Relaxed surfaces of Na2ZnPtO4 (P2/c)

Miller indices refer to the conventional cell with roughly a = 5.5 Å, b = 6.2 Å, c = 5.4 Å, beta = 109.3°. A slab's termination, or an adsorbate's site, needn't be the most stable one. Unless it was free, the lattice is the bulk crystal's, which may come from another functional.

A (010) slab (8 Na, 16 O, 4 Pt and 4 Zn atoms), relaxed in r2SCAN:
32
Lattice="5.3793 0 0 -1.78 5.2177 0 0 0 25.9022" pbc="T T F"
Na 1.345 0 7.404
O 4.815 1.634 7.585
O 1.474 3.584 7.585
Zn 3.144 2.609 7.658
Na 4.035 0 8.993
Pt 0.455 2.609 9.037
O 2.159 1.495 9.133
O -1.25 3.723 9.133
O -0.497 1.57 10.572
Pt 3.144 2.609 10.623
O 1.407 3.647 10.572
Na 1.345 0 10.66
O 2.286 1.528 12.091
O 4.003 3.69 12.091
Na 4.035 0 12.187
Zn 0.455 2.609 12.23
Na 1.345 0 13.715
Zn 3.144 2.609 13.672
O -0.404 1.528 13.811
O 1.313 3.69 13.811
Na 4.035 0 15.243
O 2.193 1.57 15.33
Pt 0.455 2.609 15.279
O 4.096 3.647 15.33
O 4.849 1.495 16.769
O 1.44 3.723 16.769
Na 1.345 0 16.91
Pt 3.144 2.609 16.866
Zn 0.455 2.609 18.245
O 2.125 1.634 18.318
O -1.216 3.584 18.318
Na 4.035 0 18.498

A (10-1) slab (12 Na, 24 O, 6 Pt and 6 Zn atoms), relaxed in r2SCAN:
48
Lattice="6.2413 0 0 0 6.3388 0 0 0 26.2489" pbc="T T F"
O 5.473 3.762 7.411
Na 0.779 5.622 7.417
Na 3.874 5.63 7.441
O 2.241 3.811 7.488
O 2.304 1.125 7.72
Pt 0.766 2.49 7.663
Zn 3.852 2.529 7.695
O 5.495 1.059 7.784
O 0.725 2.25 9.615
Zn 2.451 0.85 9.766
Pt 5.463 0.88 9.808
O 3.996 2.28 9.776
Na 2.395 4.1 9.794
Na 5.45 4.084 9.771
O 4.003 5.844 9.891
O 0.74 5.827 9.973
O 2.25 0.733 11.897
O 5.502 0.736 11.852
Na 0.794 2.523 12.035
Na 3.862 2.53 12.035
Pt 0.775 5.689 12.012
Zn 3.825 5.692 12.022
O 2.26 4.31 12.106
O 5.505 4.295 12.199
O 0.737 5.558 14.05
O 3.981 5.543 14.143
Na 2.379 0.984 14.214
Na 5.448 0.991 14.214
Zn 2.416 4.161 14.227
Pt 5.466 4.164 14.237
O 0.739 2.778 14.397
O 3.992 2.781 14.351
O 5.501 4.025 16.276
Pt 0.779 2.634 16.441
O 2.238 4.008 16.358
O 2.246 1.234 16.472
Zn 3.79 2.664 16.482
Na 0.791 5.769 16.478
Na 3.847 5.753 16.455
O 5.516 1.264 16.634
O 3.937 2.389 18.528
O 0.747 2.455 18.465
Zn 2.389 0.985 18.553
Pt 5.475 1.024 18.586
Na 2.368 4.223 18.808
Na 5.462 4.231 18.832
O 4.001 6.042 18.761
O 0.768 6.091 18.838

A (121) slab (20 Na, 40 O, 10 Pt and 10 Zn atoms), relaxed in r2SCAN:
80
Lattice="8.859 0 0 -0.1643 8.8942 0 0 0 24.1184" pbc="T T F"
O 1.104 0.123 7.425
O 5.363 4.462 7.447
Na 1.083 6.549 7.401
Na 5.657 2.101 7.469
Na 7.775 4.386 7.461
O 7.627 6.686 7.485
Na 3.322 8.712 7.451
O 3.223 2.277 7.556
Zn 7.736 8.616 7.648
Pt 1.223 2.073 7.707
Pt 3.422 4.33 7.695
O 3.48 6.338 7.697
Zn 5.66 6.538 7.71
O 8.035 1.961 7.789
O 1.359 4.141 7.787
O 5.613 8.696 7.824
O 3.251 4.38 9.645
O 1.009 2.207 9.667
Zn 3.356 6.549 9.745
O 7.728 0.035 9.779
Na 3.493 2.08 9.849
Pt 7.854 2.089 9.832
Na 5.629 4.349 9.831
Zn 1.101 4.458 9.846
Na 7.783 6.51 9.804
O 5.439 6.748 9.804
Na 1.108 8.719 9.779
Pt 5.528 8.769 9.84
O 5.852 1.934 9.909
O 7.915 4.112 9.885
O 1.27 6.478 10.044
O 3.495 8.68 9.986
O 7.787 2.168 11.871
O 5.366 8.862 11.914
Zn 7.843 4.248 11.986
Na 3.428 4.273 12.024
O 1.113 4.492 11.967
O 3.202 6.682 11.978
Na 1.248 2.095 12.095
Zn 5.692 2.119 12.132
Pt 1.175 6.521 12.066
Na 5.599 6.516 12.051
O 1.309 8.58 12.141
Pt 3.336 8.741 12.053
Na 7.772 8.745 12.067
O 3.563 1.875 12.152
O 5.748 4.2 12.247
O 8.005 6.399 12.205
O 1.016 6.581 14.132
O 3.241 8.783 14.074
O 5.62 2.255 14.233
O 7.683 4.433 14.21
Zn 3.575 1.909 14.273
Na 7.906 2.018 14.287
Na 1.183 4.287 14.269
Pt 5.681 4.279 14.286
O 5.807 6.332 14.34
Na 3.404 6.543 14.34
Pt 7.842 6.492 14.278
O 7.931 8.513 14.315
Na 5.588 8.752 14.314
Zn 1.156 8.713 14.374
O 1.425 1.987 14.473
O 3.667 4.161 14.451
O 3.317 2.226 16.332
O 5.5 4.406 16.329
O 7.757 6.566 16.295
O 1.196 0.029 16.421
Pt 1.254 2.037 16.423
Pt 3.453 4.294 16.412
Zn 7.71 8.723 16.408
Zn 5.634 6.645 16.47
O 1.453 4.09 16.562
Na 7.878 4.266 16.65
O 5.743 8.576 16.634
O 8.172 1.905 16.671
Na 5.76 1.981 16.657
O 3.572 6.244 16.693
Na 1.189 6.55 16.667
Na 3.429 8.712 16.718

A (100) slab (8 Na, 16 O, 4 Pt and 4 Zn atoms), relaxed in r2SCAN:
32
Lattice="5.3793 0 0 0 6.2413 0 0 0 25.2555" pbc="T T F"
Na 3.964 0.549 7.664
Na 1.408 2.522 7.749
O 2.195 0.713 8.95
O 4.947 2.164 8.871
O 2.291 3.984 8.981
O 4.909 5.435 9.027
Pt 0.455 0.737 10.011
Zn 3.175 2.428 10.025
Zn 0.445 3.836 9.998
Pt 3.143 5.443 10.033
O 4.094 0.732 11.066
O 1.307 2.257 11.06
O 4.012 3.975 11.118
O 1.4 5.509 11.095
Na 2.254 0.806 12.616
Na 4.959 2.37 12.626
Na 2.24 3.871 12.63
Na 4.944 5.435 12.639
O 3.187 2.267 14.137
O 0.42 0.733 14.161
O 0.512 3.984 14.195
O 3.104 5.509 14.189
Pt 4.055 0.798 15.223
Zn 4.024 3.813 15.23
Pt 1.364 5.504 15.245
Zn 1.374 2.406 15.257
O 2.289 0.807 16.228
O 4.908 2.257 16.275
O 5.004 5.528 16.306
O 2.251 4.077 16.385
Na 0.411 3.719 17.507
Na 3.234 5.692 17.591
